Relaxed structures: Li2PdBr6

Sheets with different numbers of (0001) layers were taken from layered Li2PdBr6, stacked as in the bulk. Each sheet stands free in vacuum, and its atoms and in-plane lattice relaxed.

Li2PdBr6 (P-31m), relaxed in rVV10 (Quantum ESPRESSO):
{"group": "P-31m", "cell": {"a": 6.533, "c": 6.202}, "sites": [["Br", "6k", 0, 0.3164, 0.2396], ["Li", "2c", "1/3", "2/3", 0], ["Pd", "1a", 0, 0, 0]]}

Li2PdBr6 (P-31m), relaxed in LDA (our DFT code):
{"group": "P-31m", "cell": {"a": 6.314, "c": 6.096}, "sites": [["Br", "6k", 0, 0.3151, 0.2359], ["Li", "2c", "1/3", "2/3", 0], ["Pd", "1a", 0, 0, 0]]}

Li2PdBr6 (P-31m), relaxed in vdW-DF2 (SIESTA):
{"group": "P-31m", "cell": {"a": 6.756, "c": 6.406}, "sites": [["Br", "6k", 0, 0.3161, 0.2374], ["Li", "2c", "1/3", "2/3", 0], ["Pd", "1a", 0, 0, 0]]}

A sheet of Li2PdBr6 (P-31m), 1 layer, relaxed in HSE06+D3 (VASP):
9
Lattice="6.5284 0 0 -3.2642 5.6538 0 0 0 15.9668" pbc="T T F"
Br 4.524 0 6.541
Br 1.002 1.736 6.541
Br -2.262 3.918 6.541
Pd 0 0 7.983
Li 3.264 1.885 7.983
Li 0 3.769 7.983
Br 2.005 0 9.426
Br -1.002 1.736 9.426
Br 2.262 3.918 9.426

A sheet of Li2PdBr6 (P-31m), 1 layer, relaxed in rVV10 (Quantum ESPRESSO):
9
Lattice="6.5398 0 0 -3.2699 5.6636 0 0 0 15.9668" pbc="T T F"
Br 4.483 0 6.492
Br 1.029 1.782 6.492
Br -2.241 3.882 6.492
Pd 0 0 7.983
Li 3.27 1.888 7.983
Li 0 3.776 7.983
Br 2.057 0 9.474
Br -1.029 1.782 9.474
Br 2.241 3.882 9.474

A sheet of Li2PdBr6 (P-31m), 1 layer, relaxed in r2SCAN+D3(BJ) (our DFT code):
9
Lattice="6.5024 0 0 -3.2512 5.6313 0 0 0 15.9668" pbc="T T F"
Br 4.485 0 6.527
Br 1.009 1.747 6.527
Br -2.242 3.884 6.527
Pd 0 0 7.983
Li 3.251 1.877 7.983
Li 0 3.754 7.983
Br 2.018 0 9.44
Br -1.009 1.747 9.44
Br 2.242 3.884 9.44

A sheet of Li2PdBr6 (P-31m), 1 layer, relaxed in LDA (our DFT code):
9
Lattice="6.3051 0 0 -3.1526 5.4604 0 0 0 15.9668" pbc="T T F"
Br 4.323 0 6.543
Br 0.991 1.717 6.543
Br -2.161 3.743 6.543
Pd 0 0 7.983
Li 3.153 1.82 7.983
Li 0 3.64 7.983
Br 1.983 0 9.424
Br -0.991 1.717 9.424
Br 2.161 3.743 9.424

A sheet of Li2PdBr6 (P-31m), 1 layer, relaxed in vdW-DF2 (SIESTA):
9
Lattice="6.7464 0 0 -3.3732 5.8425 0 0 0 15.9668" pbc="T T F"
Br 4.622 0 6.456
Br 1.062 1.84 6.456
Br -2.311 4.003 6.456
Pd 0 0 7.983
Li 3.373 1.948 7.983
Li 0 3.895 7.983
Br 2.124 0 9.511
Br -1.062 1.84 9.511
Br 2.311 4.003 9.511

A sheet of Li2PdBr6 (P-31m), 2 layers, relaxed in HSE06+D3 (VASP):
18
Lattice="6.5229 0 0 -3.2614 5.649 0 0 0 22.1745" pbc="T T F"
Br 4.519 0 6.425
Br 1.002 1.735 6.425
Br -2.26 3.914 6.425
Pd 0 0 7.867
Li 3.261 1.883 7.876
Li 0 3.766 7.876
Br 2.009 0 9.306
Br -1.004 1.74 9.306
Br 2.257 3.909 9.306
Br 4.514 0 12.869
Br 1.004 1.74 12.869
Br -2.257 3.909 12.869
Pd 0 0 14.308
Li 3.261 1.883 14.298
Li 0 3.766 14.298
Br 2.004 0 15.749
Br -1.002 1.735 15.749
Br 2.26 3.914 15.749

A sheet of Li2PdBr6 (P-31m), 2 layers, relaxed in rVV10 (Quantum ESPRESSO):
18
Lattice="6.5333 0 0 -3.2667 5.658 0 0 0 22.1745" pbc="T T F"
Br 4.479 0 6.478
Br 1.027 1.779 6.478
Br -2.239 3.879 6.478
Pd 0 0 7.973
Li 3.267 1.886 7.967
Li 0 3.772 7.967
Br 2.067 0 9.458
Br -1.034 1.79 9.458
Br 2.233 3.868 9.458
Br 4.466 0 12.717
Br 1.034 1.79 12.717
Br -2.233 3.868 12.717
Pd 0 0 14.202
Li 3.267 1.886 14.208
Li 0 3.772 14.208
Br 2.055 0 15.696
Br -1.027 1.779 15.696
Br 2.239 3.879 15.696

A sheet of Li2PdBr6 (P-31m), 2 layers, relaxed in r2SCAN+D3(BJ) (our DFT code):
18
Lattice="6.4917 0 0 -3.2458 5.622 0 0 0 22.1745" pbc="T T F"
Br 4.476 0 6.493
Br 1.008 1.745 6.493
Br -2.238 3.877 6.493
Pd 0 0 7.95
Li 3.246 1.874 7.954
Li 0 3.748 7.954
Br 2.023 0 9.403
Br -1.012 1.752 9.403
Br 2.234 3.87 9.403
Br 4.469 0 12.772
Br 1.012 1.752 12.772
Br -2.234 3.87 12.772
Pd 0 0 14.224
Li 3.246 1.874 14.221
Li 0 3.748 14.221
Br 2.015 0 15.681
Br -1.008 1.745 15.681
Br 2.238 3.877 15.681

A sheet of Li2PdBr6 (P-31m), 2 layers, relaxed in LDA (our DFT code):
18
Lattice="6.3098 0 0 -3.1549 5.4644 0 0 0 22.1745" pbc="T T F"
Br 4.328 0 6.598
Br 0.991 1.716 6.598
Br -2.164 3.748 6.598
Pd 0 0 8.04
Li 3.155 1.821 8.034
Li 0 3.643 8.034
Br 1.991 0 9.477
Br -0.995 1.724 9.477
Br 2.159 3.74 9.477
Br 4.319 0 12.698
Br 0.995 1.724 12.698
Br -2.159 3.74 12.698
Pd 0 0 14.135
Li 3.155 1.821 14.14
Li 0 3.643 14.14
Br 1.981 0 15.576
Br -0.991 1.716 15.576
Br 2.164 3.748 15.576

A sheet of Li2PdBr6 (P-31m), 2 layers, relaxed in vdW-DF2 (SIESTA):
18
Lattice="6.7506 0 0 -3.3753 5.8462 0 0 0 22.1745" pbc="T T F"
Br 4.627 0 6.352
Br 1.062 1.839 6.352
Br -2.314 4.007 6.352
Pd 0 0 7.88
Li 3.375 1.949 7.879
Li 0 3.897 7.879
Br 2.136 0 9.401
Br -1.068 1.85 9.401
Br 2.307 3.996 9.401
Br 4.615 0 12.774
Br 1.068 1.85 12.774
Br -2.307 3.996 12.774
Pd 0 0 14.294
Li 3.375 1.949 14.296
Li 0 3.897 14.296
Br 2.123 0 15.823
Br -1.062 1.839 15.823
Br 2.314 4.007 15.823

A sheet of Li2PdBr6 (P-31m), 3 layers, relaxed in HSE06+D3 (VASP):
27
Lattice="6.5261 0 0 -3.2631 5.6518 0 0 0 28.3821" pbc="T T F"
Br 4.523 0 6.415
Br 1.002 1.735 6.415
Br -2.261 3.917 6.415
Pd 0 0 7.855
Li 3.263 1.884 7.864
Li 0 3.768 7.864
Br 2.011 0 9.29
Br -1.005 1.742 9.29
Br 2.258 3.91 9.29
Br 4.515 0 12.759
Br 1.005 1.741 12.759
Br -2.258 3.91 12.759
Pd 0 0 14.191
Li 3.263 1.884 14.191
Li 0 3.768 14.191
Br 2.011 0 15.623
Br -1.005 1.741 15.623
Br 2.258 3.91 15.623
Br 4.515 0 19.092
Br 1.005 1.742 19.092
Br -2.258 3.91 19.092
Pd 0 0 20.527
Li 3.263 1.884 20.518
Li 0 3.768 20.518
Br 2.003 0 21.967
Br -1.002 1.735 21.967
Br 2.261 3.917 21.967

A sheet of Li2PdBr6 (P-31m), 3 layers, relaxed in rVV10 (Quantum ESPRESSO):
27
Lattice="6.5313 0 0 -3.2656 5.6563 0 0 0 28.3821" pbc="T T F"
Br 4.477 0 6.47
Br 1.027 1.779 6.47
Br -2.239 3.877 6.47
Pd 0 0 7.965
Li 3.266 1.885 7.959
Li 0 3.771 7.959
Br 2.067 0 9.451
Br -1.034 1.79 9.451
Br 2.232 3.866 9.451
Br 4.466 0 12.704
Br 1.033 1.789 12.704
Br -2.233 3.867 12.704
Pd 0 0 14.191
Li 3.266 1.885 14.191
Li 0 3.771 14.191
Br 2.066 0 15.678
Br -1.033 1.789 15.678
Br 2.233 3.867 15.678
Br 4.464 0 18.932
Br 1.034 1.79 18.932
Br -2.232 3.866 18.932
Pd 0 0 20.417
Li 3.266 1.885 20.423
Li 0 3.771 20.423
Br 2.054 0 21.912
Br -1.027 1.779 21.912
Br 2.239 3.877 21.912

A sheet of Li2PdBr6 (P-31m), 3 layers, relaxed in r2SCAN+D3(BJ) (our DFT code):
27
Lattice="6.4888 0 0 -3.2444 5.6194 0 0 0 28.3821" pbc="T T F"
Br 4.474 0 6.482
Br 1.008 1.745 6.482
Br -2.237 3.874 6.482
Pd 0 0 7.939
Li 3.244 1.873 7.943
Li 0 3.746 7.943
Br 2.023 0 9.391
Br -1.012 1.752 9.391
Br 2.233 3.867 9.391
Br 4.466 0 12.74
Br 1.011 1.752 12.74
Br -2.233 3.868 12.74
Pd 0 0 14.191
Li 3.244 1.873 14.191
Li 0 3.746 14.191
Br 2.023 0 15.642
Br -1.011 1.752 15.642
Br 2.233 3.868 15.642
Br 4.466 0 18.991
Br 1.012 1.752 18.991
Br -2.233 3.867 18.991
Pd 0 0 20.443
Li 3.244 1.873 20.439
Li 0 3.746 20.439
Br 2.015 0 21.9
Br -1.008 1.745 21.9
Br 2.237 3.874 21.9

A sheet of Li2PdBr6 (P-31m), 3 layers, relaxed in LDA (our DFT code):
27
Lattice="6.3113 0 0 -3.1556 5.4657 0 0 0 28.3821" pbc="T T F"
Br 4.33 0 6.654
Br 0.991 1.716 6.654
Br -2.165 3.749 6.654
Pd 0 0 8.095
Li 3.156 1.822 8.089
Li 0 3.644 8.089
Br 1.991 0 9.532
Br -0.996 1.724 9.532
Br 2.16 3.741 9.532
Br 4.322 0 12.752
Br 0.995 1.723 12.752
Br -2.161 3.743 12.752
Pd 0 0 14.191
Li 3.156 1.822 14.191
Li 0 3.644 14.191
Br 1.989 0 15.63
Br -0.995 1.723 15.63
Br 2.161 3.743 15.63
Br 4.32 0 18.851
Br 0.996 1.724 18.851
Br -2.16 3.741 18.851
Pd 0 0 20.287
Li 3.156 1.822 20.293
Li 0 3.644 20.293
Br 1.982 0 21.729
Br -0.991 1.716 21.729
Br 2.165 3.749 21.729

A sheet of Li2PdBr6 (P-31m), 3 layers, relaxed in vdW-DF2 (SIESTA):
27
Lattice="6.7526 0 0 -3.3763 5.8479 0 0 0 28.3821" pbc="T T F"
Br 4.629 0 6.254
Br 1.062 1.839 6.254
Br -2.314 4.009 6.254
Pd 0 0 7.782
Li 3.376 1.949 7.781
Li 0 3.899 7.781
Br 2.137 0 9.302
Br -1.068 1.85 9.302
Br 2.308 3.997 9.302
Br 4.617 0 12.67
Br 1.068 1.849 12.67
Br -2.309 3.999 12.67
Pd 0 0 14.191
Li 3.376 1.949 14.191
Li 0 3.899 14.191
Br 2.135 0 15.713
Br -1.068 1.849 15.713
Br 2.309 3.999 15.713
Br 4.616 0 19.08
Br 1.068 1.85 19.08
Br -2.308 3.997 19.08
Pd 0 0 20.6
Li 3.376 1.949 20.601
Li 0 3.899 20.601
Br 2.124 0 22.128
Br -1.062 1.839 22.128
Br 2.314 4.009 22.128

A sheet of Li2PdBr6 (P-31m), 4 layers, relaxed in HSE06+D3 (VASP):
36
Lattice="6.5265 0 0 -3.2633 5.6521 0 0 0 34.5898" pbc="T T F"
Br 4.522 0 6.403
Br 1.002 1.736 6.403
Br -2.261 3.916 6.403
Pd 0 0 7.841
Li 3.263 1.884 7.863
Li 0 3.768 7.863
Br 2.012 0 9.277
Br -1.006 1.742 9.277
Br 2.257 3.91 9.277
Br 4.515 0 12.715
Br 1.006 1.742 12.715
Br -2.257 3.91 12.715
Pd 0 0 14.147
Li 3.263 1.884 14.135
Li 0 3.768 14.135
Br 2.012 0 15.576
Br -1.006 1.742 15.576
Br 2.257 3.91 15.576
Br 4.515 0 19.014
Br 1.006 1.742 19.014
Br -2.257 3.91 19.014
Pd 0 0 20.443
Li 3.263 1.884 20.455
Li 0 3.768 20.455
Br 2.012 0 21.875
Br -1.006 1.742 21.875
Br 2.257 3.91 21.875
Br 4.515 0 25.313
Br 1.006 1.742 25.313
Br -2.257 3.91 25.313
Pd 0 0 26.748
Li 3.263 1.884 26.727
Li 0 3.768 26.727
Br 2.005 0 28.186
Br -1.002 1.736 28.186
Br 2.261 3.916 28.186

A sheet of Li2PdBr6 (P-31m), 4 layers, relaxed in rVV10 (Quantum ESPRESSO):
36
Lattice="6.5309 0 0 -3.2655 5.656 0 0 0 34.5898" pbc="T T F"
Br 4.477 0 6.466
Br 1.027 1.779 6.466
Br -2.238 3.877 6.466
Pd 0 0 7.961
Li 3.265 1.885 7.955
Li 0 3.771 7.955
Br 2.067 0 9.447
Br -1.034 1.79 9.447
Br 2.232 3.866 9.447
Br 4.465 0 12.699
Br 1.033 1.789 12.699
Br -2.233 3.867 12.699
Pd 0 0 14.186
Li 3.265 1.885 14.186
Li 0 3.771 14.186
Br 2.066 0 15.673
Br -1.033 1.789 15.673
Br 2.232 3.867 15.673
Br 4.465 0 18.917
Br 1.033 1.789 18.917
Br -2.232 3.867 18.917
Pd 0 0 20.404
Li 3.265 1.885 20.404
Li 0 3.771 20.404
Br 2.066 0 21.891
Br -1.033 1.789 21.891
Br 2.233 3.867 21.891
Br 4.464 0 25.143
Br 1.034 1.79 25.143
Br -2.232 3.866 25.143
Pd 0 0 26.629
Li 3.265 1.885 26.635
Li 0 3.771 26.635
Br 2.054 0 28.124
Br -1.027 1.779 28.124
Br 2.238 3.877 28.124

A sheet of Li2PdBr6 (P-31m), 4 layers, relaxed in r2SCAN+D3(BJ) (our DFT code):
36
Lattice="6.4875 0 0 -3.2437 5.6183 0 0 0 34.5898" pbc="T T F"
Br 4.473 0 6.479
Br 1.007 1.745 6.479
Br -2.236 3.873 6.479
Pd 0 0 7.936
Li 3.244 1.873 7.94
Li 0 3.746 7.94
Br 2.023 0 9.388
Br -1.012 1.752 9.388
Br 2.232 3.866 9.388
Br 4.465 0 12.73
Br 1.011 1.752 12.73
Br -2.232 3.867 12.73
Pd 0 0 14.181
Li 3.244 1.873 14.182
Li 0 3.746 14.182
Br 2.023 0 15.631
Br -1.011 1.752 15.631
Br 2.232 3.866 15.631
Br 4.465 0 18.958
Br 1.011 1.752 18.958
Br -2.232 3.866 18.958
Pd 0 0 20.409
Li 3.244 1.873 20.408
Li 0 3.746 20.408
Br 2.023 0 21.859
Br -1.011 1.752 21.859
Br 2.232 3.867 21.859
Br 4.464 0 25.202
Br 1.012 1.752 25.202
Br -2.232 3.866 25.202
Li 3.244 1.873 26.649
Li 0 3.746 26.649
Pd 0 0 26.654
Br 2.015 0 28.111
Br -1.007 1.745 28.111
Br 2.236 3.873 28.111

A sheet of Li2PdBr6 (P-31m), 4 layers, relaxed in LDA (our DFT code):
36
Lattice="6.3121 0 0 -3.156 5.4664 0 0 0 34.5898" pbc="T T F"
Br 4.33 0 6.712
Br 0.991 1.716 6.712
Br -2.165 3.75 6.712
Li 3.156 1.822 8.147
Li 0 3.644 8.147
Pd 0 0 8.153
Br 1.991 0 9.589
Br -0.996 1.725 9.589
Br 2.16 3.742 9.589
Br 4.323 0 12.809
Br 0.995 1.723 12.809
Br -2.161 3.744 12.809
Pd 0 0 14.248
Li 3.156 1.822 14.247
Li 0 3.644 14.247
Br 1.99 0 15.686
Br -0.995 1.723 15.686
Br 2.161 3.743 15.686
Br 4.323 0 18.904
Br 0.995 1.723 18.904
Br -2.161 3.743 18.904
Pd 0 0 20.342
Li 3.156 1.822 20.342
Li 0 3.644 20.342
Br 1.989 0 21.781
Br -0.995 1.723 21.781
Br 2.161 3.744 21.781
Br 4.321 0 25
Br 0.996 1.725 25
Br -2.16 3.742 25
Pd 0 0 26.437
Li 3.156 1.822 26.443
Li 0 3.644 26.443
Br 1.982 0 27.878
Br -0.991 1.716 27.878
Br 2.165 3.75 27.878

A sheet of Li2PdBr6 (P-31m), 4 layers, relaxed in vdW-DF2 (SIESTA):
36
Lattice="6.7489 0 0 -3.3745 5.8447 0 0 0 34.5898" pbc="T T F"
Br 4.625 0 6.077
Br 1.062 1.839 6.077
Br -2.313 4.006 6.077
Pd 0 0 7.608
Li 3.374 1.948 7.602
Li 0 3.896 7.602
Br 2.135 0 9.131
Br -1.068 1.849 9.131
Br 2.307 3.996 9.131
Br 4.616 0 12.538
Br 1.067 1.848 12.538
Br -2.308 3.997 12.538
Pd 0 0 14.064
Li 3.374 1.948 14.066
Li 0 3.896 14.066
Br 2.133 0 15.59
Br -1.067 1.848 15.59
Br 2.308 3.997 15.59
Br 4.615 0 19
Br 1.067 1.848 19
Br -2.308 3.997 19
Pd 0 0 20.526
Li 3.374 1.948 20.524
Li 0 3.896 20.524
Br 2.133 0 22.051
Br -1.067 1.848 22.051
Br 2.308 3.997 22.051
Br 4.614 0 25.459
Br 1.068 1.849 25.459
Br -2.307 3.996 25.459
Pd 0 0 26.982
Li 3.374 1.948 26.988
Li 0 3.896 26.988
Br 2.124 0 28.512
Br -1.062 1.839 28.512
Br 2.313 4.006 28.512
